Relaxed structures: In0.5Al0.5As/In0.3125Ga0.6875Sb on In0.875Al0.125As(110)

Each layer is strained to the substrate's lattice, and an alloy is one quasirandom cell.

Bulk In0.5Al0.5As, strained in its (110) plane (8 Al, 16 As and 8 In atoms), relaxed in r2SCAN+rVV10:
32
Lattice="8.5334 0 0 0 12.068 0 0 0 8.1633" pbc="T T T"
As 6.399 4.427 0.917
As 2.244 10.576 0.917
As 2.129 4.544 1.023
In 4.301 6.06 0.984
In 8.495 6.067 0.982
As 6.285 10.467 1.021
Al 4.298 11.993 0.987
In 8.499 11.989 0.985
As 4.268 1.297 3.06
In 2.171 2.943 3.1
In 6.366 2.936 3.097
As 8.422 7.677 3.06
In 2.168 9.077 3.097
Al 6.368 9.081 3.095
As 0.003 1.41 3.164
As 4.383 7.563 3.164
As 2.244 4.66 5.104
Al 4.299 6.076 5.137
In 8.499 6.068 5.138
As 6.398 10.578 5.104
Al 4.295 12.001 5.133
Al 8.502 12.014 5.136
As 6.285 4.544 5.21
As 2.132 10.686 5.21
As 8.424 1.523 7.035
As 4.269 7.676 7.035
As 4.38 1.412 7.141
In 2.168 2.945 7.107
Al 6.368 2.953 7.108
As 0.002 7.79 7.141
Al 2.165 9.101 7.109
Al 6.372 9.089 7.111

Bulk In0.3125Ga0.6875Sb, strained in its (110) plane (11 Ga, 5 In and 16 Sb atoms), relaxed in r2SCAN+rVV10:
32
Lattice="8.5334 0 0 0 12.068 0 0 0 9.0349" pbc="T T T"
Sb 2.137 10.453 1.02
In 4.309 0.048 1.136
In 8.489 0.032 1.139
Sb 6.378 4.5 1.12
Ga 4.294 6.064 1.13
Ga 8.499 6.052 1.13
Sb 6.393 10.334 1.139
Sb 2.146 4.594 1.224
Sb 0.003 1.646 3.389
Ga 2.16 3.115 3.409
Ga 6.379 3.114 3.405
Sb 4.351 7.418 3.389
Sb 8.44 7.441 3.395
In 2.142 9.042 3.404
Ga 6.381 9 3.403
Sb 4.27 1.553 3.488
Ga 4.316 0.01 5.646
In 8.5 0.036 5.642
Sb 2.132 4.622 5.559
Ga 4.297 6.062 5.644
Ga 8.5 6.067 5.643
Sb 6.326 10.417 5.633
Sb 6.399 4.527 5.656
Sb 2.221 10.537 5.748
Sb 4.372 1.497 7.808
Sb 8.43 1.59 7.909
In 2.16 3.126 7.895
Ga 6.373 3.13 7.89
Sb 0.001 7.483 7.892
Sb 4.267 7.46 7.902
Ga 2.149 8.993 7.883
Ga 6.386 8.991 7.888

A superlattice of the two layers (16 Al, 32 As, 22 Ga, 26 In and 32 Sb atoms), relaxed in r2SCAN:
128
Lattice="8.5334 0 0 0 12.068 0 0 0 34.3964" pbc="T T T"
As 2.236 10.503 0.925
As 6.387 4.419 0.96
In 8.494 6.002 0.979
As 6.295 10.393 1.036
As 2.137 4.528 1.062
In 4.299 6.004 1.072
Al 4.299 11.876 1.057
In 8.501 11.886 1.076
As 4.268 1.221 3.091
In 2.171 2.861 3.091
In 6.369 2.852 3.093
As 8.423 7.615 3.058
In 2.164 9.003 3.106
Al 6.376 9.007 3.111
As 0.006 1.339 3.22
As 4.385 7.522 3.22
As 2.247 4.587 5.099
In 8.501 5.994 5.139
As 6.402 10.51 5.121
As 6.285 4.471 5.208
Al 4.3 6.005 5.167
As 2.132 10.615 5.223
Al 4.297 11.929 5.161
Al 8.504 11.946 5.182
As 8.425 1.463 7.066
In 2.169 2.885 7.116
Al 6.369 2.891 7.118
As 4.27 7.598 7.071
Al 2.165 9.023 7.12
Al 6.374 9.012 7.124
As 4.381 1.351 7.153
As 0.003 7.709 7.157
As 6.399 4.36 9.098
As 2.244 10.509 9.082
Al 4.301 11.92 9.149
As 2.13 4.473 9.205
In 4.3 5.993 9.194
In 8.496 6.002 9.184
As 6.287 10.398 9.191
In 8.5 11.92 9.165
As 4.269 1.205 11.225
In 2.175 2.858 11.276
In 6.367 2.85 11.268
As 8.425 7.626 11.266
In 2.169 9.023 11.266
Al 6.37 9.022 11.27
As 0.006 1.322 11.351
As 4.383 7.516 11.37
As 2.243 4.621 13.245
As 6.291 4.515 13.34
Al 4.296 6.013 13.333
In 8.505 6 13.34
As 6.402 10.486 13.301
Al 4.294 11.914 13.302
Al 8.505 11.926 13.325
As 2.131 10.587 13.414
As 8.422 1.536 15.133
As 4.374 1.49 15.155
Al 6.377 2.939 15.219
In 2.149 2.951 15.269
As 4.27 7.547 15.295
Al 2.147 8.941 15.275
Al 6.39 8.934 15.267
As 0 7.615 15.431
In 8.481 0.137 17.345
Ga 4.302 6.133 17.346
In 4.311 0.144 17.409
Sb 6.388 4.52 17.404
Ga 8.493 6.133 17.431
Sb 2.136 10.534 17.372
Sb 2.141 4.636 17.514
Sb 6.39 10.409 17.48
Sb 0 1.727 19.637
Sb 4.346 7.46 19.648
Ga 2.158 3.208 19.731
Ga 6.378 3.212 19.725
Sb 8.44 7.499 19.713
In 2.145 9.108 19.741
Ga 6.373 9.062 19.73
Sb 4.271 1.64 19.781
Ga 4.315 0.085 21.942
In 8.496 0.109 21.893
Sb 2.126 4.689 21.892
Ga 4.292 6.133 21.927
Sb 6.322 10.487 21.949
Sb 6.396 4.599 21.984
Ga 8.496 6.141 21.963
Sb 2.219 10.612 22.071
Sb 4.373 1.548 24.126
Sb 8.428 1.638 24.189
In 2.159 3.175 24.217
Ga 6.372 3.183 24.205
Sb 4.265 7.539 24.185
Sb 8.532 7.568 24.199
Ga 2.15 9.077 24.209
Ga 6.381 9.073 24.208
Ga 4.296 6.134 26.438
Ga 8.496 6.117 26.447
Sb 2.136 10.517 26.395
In 4.309 0.116 26.509
In 8.485 0.098 26.473
Sb 6.377 4.567 26.463
Sb 6.39 10.397 26.509
Sb 2.147 4.668 26.566
Sb 0.003 1.733 28.715
Sb 4.351 7.468 28.707
Sb 8.436 7.482 28.718
Sb 4.27 1.65 28.849
Ga 2.158 3.207 28.763
Ga 6.381 3.202 28.765
In 2.138 9.092 28.776
Ga 6.381 9.054 28.775
Sb 2.131 4.662 30.95
Ga 4.317 0.114 31.01
In 8.498 0.133 30.972
Ga 4.301 6.11 30.953
Ga 8.492 6.126 30.966
Sb 6.321 10.518 30.979
Sb 6.396 4.553 31.06
Sb 2.225 10.64 31.084
Sb 4.266 7.579 33.149
Sb 0.003 7.668 33.117
Sb 4.373 1.41 33.303
Sb 8.443 1.576 33.319
In 2.19 3.114 33.271
Ga 6.359 3.104 33.296
Ga 6.361 9.142 33.272
Ga 2.176 9.155 33.261
